Relaxed point defects in IrSb3 (Im-3)

Each is one defect in a periodic cell, named by the atoms that it adds and removes. Nearby atoms may have rearranged, and its site needn't be the most stable one. Unless it was free, the lattice is the bulk crystal's, which may come from another functional.

One interstitial H atom (HIr16Sb48, charge -1), relaxed in r2SCAN+rVV10:
65
Lattice="-9.2938 -9.2938 0 -9.2938 0 -9.2938 0 -9.2938 -9.2938" pbc="T T T"
Sb -15.338 -13.934 -17.101
Sb -12.472 -13.929 -17.096
Ir -16.269 -16.253 -16.272
Ir -11.651 -11.577 -16.265
Sb -13.938 -17.083 -15.371
Sb -13.967 -10.773 -15.375
Sb -10.735 -9.266 -15.406
Sb -7.862 -9.266 -15.411
Sb -10.795 -15.372 -13.958
Sb -17.084 -12.506 -13.963
Sb -10.778 -12.515 -13.982
Sb -17.093 -15.357 -13.938
Sb -13.945 -17.099 -12.52
Sb -13.939 -10.795 -12.531
Sb -10.713 -9.287 -12.446
Sb -7.872 -9.3 -12.448
Ir -11.622 -16.263 -11.628
Ir -16.255 -11.623 -11.641
Ir -11.605 -11.619 -11.638
Ir -6.973 -11.63 -11.647
Ir -11.626 -6.966 -11.625
Ir -6.976 -6.975 -11.616
Sb -15.37 -13.944 -10.801
Sb -12.521 -13.938 -10.797
Sb -9.285 -3.221 -10.796
Sb -9.304 -15.441 -10.733
Sb -9.284 -12.465 -10.748
Sb -9.307 -6.187 -10.651
Sb -15.407 -10.72 -9.32
Sb -12.438 -10.715 -9.311
Sb -6.164 -10.723 -9.32
Sb -3.193 -10.709 -9.312
Sb -15.425 -7.869 -9.303
Sb -12.428 -7.86 -9.294
Sb -6.143 -7.87 -9.293
Sb -3.15 -7.856 -9.3
H -9.3 -0.902 -8.875
Sb -9.292 -2.54 -8.08
Sb -9.301 -15.427 -7.88
Sb -9.29 -12.453 -7.894
Sb -9.299 -5.99 -7.825
Sb -6.117 -4.633 -7.817
Sb -3.251 -4.64 -7.812
Ir -11.61 -11.615 -6.986
Ir -6.981 -11.613 -6.992
Ir -11.627 -6.979 -6.975
Ir -6.958 -6.979 -6.973
Ir -2.322 -6.957 -6.973
Ir -6.939 -2.284 -6.98
Sb -10.713 -9.283 -6.153
Sb -7.875 -9.284 -6.158
Sb -4.639 -7.795 -6.074
Sb -4.636 -1.476 -6.083
Sb -7.809 -6.074 -4.662
Sb -7.801 -3.22 -4.694
Sb -1.483 -3.217 -4.666
Sb -1.487 -6.068 -4.644
Sb -10.717 -9.299 -3.159
Sb -7.874 -9.303 -3.163
Sb -4.643 -7.813 -3.226
Sb -4.655 -1.493 -3.236
Ir -6.975 -6.974 -2.334
Ir -2.332 -2.331 -2.342
Sb -6.071 -4.65 -1.501
Sb -3.223 -4.647 -1.489

One interstitial H atom (HIr32Sb96, charge +1), loosely relaxed in r2SCAN+rVV10:
129
Lattice="9.2938 9.2938 -9.2938 9.2938 9.2938 9.2938 9.2938 -9.2938 -9.2938" pbc="T T T"
Sb 17.163 -0.066 -15.309
Sb 17.121 3.203 -13.95
Sb 20.097 3.228 -13.934
Sb 13.943 -1.491 -12.508
Sb 13.948 1.494 -12.524
Sb 17.174 -0.003 -12.364
Ir 11.613 -6.968 -11.612
Ir 11.619 -2.32 -11.617
Ir 11.624 2.326 -11.623
Ir 16.266 2.325 -11.622
Sb 12.511 -4.644 -10.782
Sb 15.367 4.647 -10.785
Sb 21.808 4.65 -10.782
Sb 12.512 4.651 -10.787
Sb 18.59 3.163 -10.718
Sb 18.587 6.141 -10.721
Sb 12.455 -1.419 -9.296
Sb 15.43 -1.423 -9.284
Sb 12.452 1.431 -9.298
Sb 15.432 1.432 -9.294
Sb 12.444 7.87 -9.292
Sb 15.427 7.864 -9.297
Sb 21.736 7.855 -9.293
Sb 24.721 7.864 -9.286
H 7.988 -7.958 -7.959
Sb 9.36 -6.011 -7.872
Sb 9.299 -3.068 -7.882
Sb 9.291 3.157 -7.871
Sb 18.589 3.155 -7.866
Sb 9.292 6.139 -7.864
Sb 18.586 6.137 -7.868
Sb 12.531 -4.632 -7.799
Sb 15.368 4.648 -7.803
Sb 21.805 4.644 -7.8
Sb 12.51 4.653 -7.805
Ir 7.042 -7.041 -7.04
Ir 11.623 -6.958 -6.964
Ir 11.624 -2.31 -6.969
Ir 6.97 2.32 -6.97
Ir 11.616 2.328 -6.974
Ir 16.265 2.326 -6.973
Ir 6.965 6.963 -6.957
Ir 11.613 6.975 -6.967
Ir 16.263 6.971 -6.973
Ir 20.908 6.967 -6.968
Ir 16.267 11.617 -6.968
Ir 20.918 11.616 -6.968
Sb 13.947 -1.485 -6.069
Sb 7.861 -0.001 -6.136
Sb 10.721 0.009 -6.137
Sb 17.163 0.004 -6.137
Sb 13.942 1.495 -6.085
Sb 13.939 7.805 -6.074
Sb 23.228 7.782 -6.065
Sb 10.726 9.3 -6.133
Sb 17.16 9.294 -6.14
Sb 20.017 9.291 -6.131
Sb 13.946 10.788 -6.07
Sb 23.246 10.759 -6.09
Sb 7.803 -3.231 -4.653
Sb 10.776 3.223 -4.652
Sb 17.094 3.223 -4.651
Sb 17.097 6.076 -4.65
Sb 10.787 -3.214 -4.648
Sb 7.797 3.208 -4.645
Sb 20.076 3.22 -4.645
Sb 7.803 6.054 -4.631
Sb 10.784 6.074 -4.645
Sb 20.078 6.071 -4.645
Sb 17.097 12.518 -4.646
Sb 20.079 12.519 -4.646
Sb 4.643 -1.494 -3.219
Sb 13.939 -1.488 -3.218
Sb 7.859 -0.004 -3.155
Sb 10.715 -0.002 -3.161
Sb 17.157 0.005 -3.155
Sb 4.643 1.488 -3.217
Sb 13.928 1.495 -3.238
Sb 13.939 7.806 -3.223
Sb 17.16 9.298 -3.158
Sb 20.018 9.296 -3.154
Sb 13.945 10.788 -3.218
Sb 10.736 9.295 -3.148
Ir 2.321 -2.321 -2.32
Ir 6.969 -2.33 -2.329
Ir 11.616 -2.323 -2.325
Ir 16.263 -2.318 -2.318
Ir 6.966 2.319 -2.321
Ir 11.604 2.325 -2.328
Ir 16.252 2.33 -2.329
Ir 6.97 6.965 -2.31
Ir 11.618 6.969 -2.321
Ir 16.263 6.975 -2.327
Ir 11.622 11.62 -2.319
Ir 16.268 11.619 -2.323
Sb 6.074 4.641 -1.484
Sb 12.507 4.645 -1.492
Sb 15.363 4.654 -1.511
Sb 15.372 13.943 -1.489
Sb 9.284 3.155 -1.423
Sb 18.581 3.16 -1.43
Sb 9.298 6.132 -1.419
Sb 18.588 6.146 -1.439
Sb 18.591 12.453 -1.429
Sb 18.588 15.436 -1.422
Sb 15.314 1.421 -0.064
Sb 3.157 1.428 0.004
Sb 6.137 1.423 0.003
Sb 12.37 1.411 -0.003
Sb 12.447 7.866 0.002
Sb 15.424 7.87 -0.002
Sb 12.453 10.719 0.004
Sb 15.435 10.721 0
Sb 9.295 3.156 1.432
Sb 9.3 6.137 1.432
Sb 6.089 4.647 1.496
Sb 12.523 4.642 1.494
Sb 15.388 4.636 1.467
Sb 15.368 13.936 1.494
Ir 6.975 6.972 2.329
Ir 11.624 6.964 2.326
Ir 16.263 6.965 2.322
Ir 11.618 11.615 2.326
Sb 13.94 7.8 3.225
Sb 10.726 9.29 3.159
Sb 13.941 10.783 3.224
Sb 7.807 6.077 4.654
Sb 10.788 6.075 4.651
Sb 10.72 9.295 6.142

One interstitial H atom (HIr32Sb96, atomic moments summing to 0.6 μB), loosely relaxed in r2SCAN+rVV10:
129
Lattice="9.2938 9.2938 -9.2938 9.2938 9.2938 9.2938 9.2938 -9.2938 -9.2938" pbc="T T T"
Sb 17.153 -0.014 -15.417
Sb 17.097 3.223 -13.947
Sb 20.08 3.222 -13.948
Sb 13.948 -1.497 -12.52
Sb 13.94 1.485 -12.511
Sb 17.159 -0.002 -12.442
Ir 11.629 -2.332 -11.627
Ir 11.619 2.321 -11.615
Ir 16.265 2.323 -11.62
Ir 11.616 6.969 -11.616
Sb 12.511 -4.65 -10.782
Sb 12.51 4.645 -10.785
Sb 15.372 4.646 -10.793
Sb 21.804 4.646 -10.792
Sb 18.588 3.153 -10.725
Sb 18.587 6.13 -10.737
Sb 12.497 -1.422 -9.303
Sb 15.455 -1.425 -9.293
Sb 12.444 1.426 -9.288
Sb 15.429 1.429 -9.294
Sb 12.454 7.867 -9.294
Sb 15.437 7.865 -9.303
Sb 21.742 7.866 -9.301
Sb 24.724 7.866 -9.296
H 9.296 -0.822 -8.884
Sb 9.293 -2.413 -8.085
Sb 9.294 -6.333 -7.909
Sb 9.295 3.155 -7.864
Sb 18.588 3.161 -7.872
Sb 9.294 6.134 -7.868
Sb 18.588 6.143 -7.882
Sb 12.453 -4.632 -7.805
Sb 12.515 4.649 -7.804
Sb 15.375 4.649 -7.808
Sb 21.8 4.647 -7.808
Ir 11.646 -2.282 -6.966
Ir 6.967 2.336 -6.963
Ir 11.62 2.335 -6.962
Ir 16.267 2.326 -6.972
Ir 20.907 2.325 -6.972
Ir 11.619 6.967 -6.971
Ir 16.267 6.973 -6.978
Ir 20.909 6.972 -6.977
Ir 11.626 11.597 -6.968
Ir 25.549 11.598 -6.967
Sb 13.958 -1.478 -6.067
Sb 7.846 0.034 -6.088
Sb 10.742 0.033 -6.089
Sb 17.16 0.001 -6.139
Sb 13.945 1.502 -6.069
Sb 13.945 7.797 -6.078
Sb 23.233 7.796 -6.078
Sb 10.729 9.28 -6.123
Sb 17.159 9.296 -6.132
Sb 20.017 9.295 -6.134
Sb 13.947 10.777 -6.069
Sb 23.227 10.776 -6.068
Sb 7.809 -3.215 -4.681
Sb 10.781 -3.216 -4.679
Sb 17.091 6.072 -4.657
Sb 20.084 6.071 -4.656
Sb 7.803 3.23 -4.637
Sb 10.785 3.229 -4.638
Sb 17.096 3.22 -4.645
Sb 20.081 3.218 -4.647
Sb 7.804 6.077 -4.646
Sb 10.783 6.076 -4.646
Sb 17.099 12.514 -4.643
Sb 20.078 12.512 -4.644
Sb 4.646 -1.491 -3.22
Sb 13.943 -1.491 -3.221
Sb 17.156 -0.003 -3.158
Sb 4.652 1.494 -3.218
Sb 13.936 1.494 -3.218
Sb 13.934 7.798 -3.227
Sb 13.94 10.779 -3.217
Sb 7.865 0.002 -3.128
Sb 10.722 0.003 -3.13
Sb 10.722 9.293 -3.148
Sb 17.157 9.287 -3.145
Sb 20.018 9.288 -3.146
Ir 6.972 -2.33 -2.337
Ir 11.616 -2.328 -2.335
Ir 2.329 2.321 -2.324
Ir 6.972 2.329 -2.314
Ir 11.616 2.329 -2.315
Ir 16.259 2.319 -2.323
Ir 6.975 6.968 -2.322
Ir 11.613 6.968 -2.321
Ir 16.251 6.961 -2.335
Ir 11.617 11.618 -2.327
Ir 16.263 11.615 -2.321
Ir 16.265 16.263 -2.322
Sb 6.075 4.649 -1.478
Sb 12.513 4.649 -1.478
Sb 15.372 4.643 -1.489
Sb 18.587 6.091 -1.483
Sb 15.371 13.939 -1.492
Sb 18.588 3.117 -1.419
Sb 9.295 3.159 -1.416
Sb 9.293 6.135 -1.42
Sb 18.588 12.441 -1.422
Sb 18.587 15.426 -1.425
Sb 3.176 1.423 -0.002
Sb 6.146 1.426 0.005
Sb 12.441 1.426 0.005
Sb 15.411 1.422 -0.001
Sb 12.429 7.871 0.002
Sb 15.385 7.871 -0.012
Sb 12.451 10.724 -0.001
Sb 15.436 10.719 0.004
Sb 9.294 3.162 1.434
Sb 9.294 6.132 1.431
Sb 6.042 4.649 1.503
Sb 12.545 4.648 1.504
Sb 15.429 4.662 1.487
Sb 15.366 13.943 1.489
Ir 6.969 2.328 2.327
Ir 11.619 2.328 2.326
Ir 6.975 6.968 2.326
Ir 11.614 6.968 2.326
Ir 16.235 7.013 2.327
Ir 16.263 16.261 2.322
Sb 13.925 7.817 3.227
Sb 10.722 9.295 3.154
Sb 13.935 10.797 3.224
Sb 7.805 6.071 4.649
Sb 10.782 6.069 4.649
Sb 10.726 9.292 6.135
